Relaxed surfaces of ScHfN2 (P4/nmm)

Miller indices refer to the conventional cell with roughly a = 3.2 Å, c = 9.0 Å. A slab's termination, or an adsorbate's site, needn't be the most stable one. Unless it was free, the lattice is the bulk crystal's, which may come from another functional.

A (001) slab (2 Hf, 4 N and 2 Sc atoms), relaxed in r2SCAN:
8
Lattice="3.1868 0 0 0 3.1868 0 0 0 21.753" pbc="T T F"
N 0.797 0.797 7.476
Hf 2.39 2.39 7.64
N 2.39 2.39 9.697
Sc 0.797 0.797 9.82
Sc 2.39 2.39 11.933
N 0.797 0.797 12.056
Hf 0.797 0.797 14.113
N 2.39 2.39 14.277

A (001) slab with H added as an adsorbate (1 H, 8 Hf, 16 N and 8 Sc atoms), relaxed in r2SCAN with the first 16 atoms held:
33
Lattice="6.3737 0 0 0 6.3737 0 0 0 21.753" pbc="T T F"
N 0.797 0.797 6.226
N 3.984 0.797 6.226
N 0.797 3.984 6.226
N 3.984 3.984 6.226
Hf 2.39 2.39 6.39
Hf 5.577 2.39 6.39
Hf 2.39 5.577 6.39
Hf 5.577 5.577 6.39
N 2.39 2.39 8.447
N 5.577 2.39 8.447
N 2.39 5.577 8.447
N 5.577 5.577 8.447
Sc 0.797 0.797 8.57
Sc 3.984 0.797 8.57
Sc 0.797 3.984 8.57
Sc 3.984 3.984 8.57
Sc 2.368 2.368 10.705
Sc 5.599 2.368 10.705
Sc 2.368 5.599 10.705
Sc 5.599 5.599 10.705
N 0.797 0.797 10.786
N 3.984 0.797 10.824
N 0.797 3.984 10.824
N 3.984 3.984 10.803
Hf 3.984 0.797 12.889
Hf 0.797 3.984 12.889
Hf 3.984 3.984 12.851
N 2.402 2.402 12.987
N 5.565 2.402 12.987
N 2.402 5.565 12.987
N 5.565 5.565 12.987
Hf 0.797 0.797 13.095
H 0.797 0.797 15.001

A (001) slab with H added as an adsorbate (1 H, 8 Hf, 16 N and 8 Sc atoms), relaxed in r2SCAN with the first 16 atoms held:
33
Lattice="6.3737 0 0 0 6.3737 0 0 0 21.753" pbc="T T F"
N 0.797 0.797 6.226
N 3.984 0.797 6.226
N 0.797 3.984 6.226
N 3.984 3.984 6.226
Hf 2.39 2.39 6.39
Hf 5.577 2.39 6.39
Hf 2.39 5.577 6.39
Hf 5.577 5.577 6.39
N 2.39 2.39 8.447
N 5.577 2.39 8.447
N 2.39 5.577 8.447
N 5.577 5.577 8.447
Sc 0.797 0.797 8.57
Sc 3.984 0.797 8.57
Sc 0.797 3.984 8.57
Sc 3.984 3.984 8.57
Sc 2.36 2.39 10.705
Sc 5.608 2.39 10.705
Sc 2.375 5.577 10.699
Sc 5.592 5.577 10.699
N 3.984 0.806 10.792
N 3.984 3.974 10.792
N 0.797 0.796 10.855
N 0.797 3.984 10.855
Hf 3.984 0.792 12.843
Hf 3.984 3.988 12.843
N 2.478 5.577 12.877
N 5.489 5.577 12.877
Hf 0.797 0.744 13.005
N 2.382 2.39 13.045
N 5.585 2.39 13.045
Hf 0.797 4.036 13.005
H 0.797 5.577 14.59
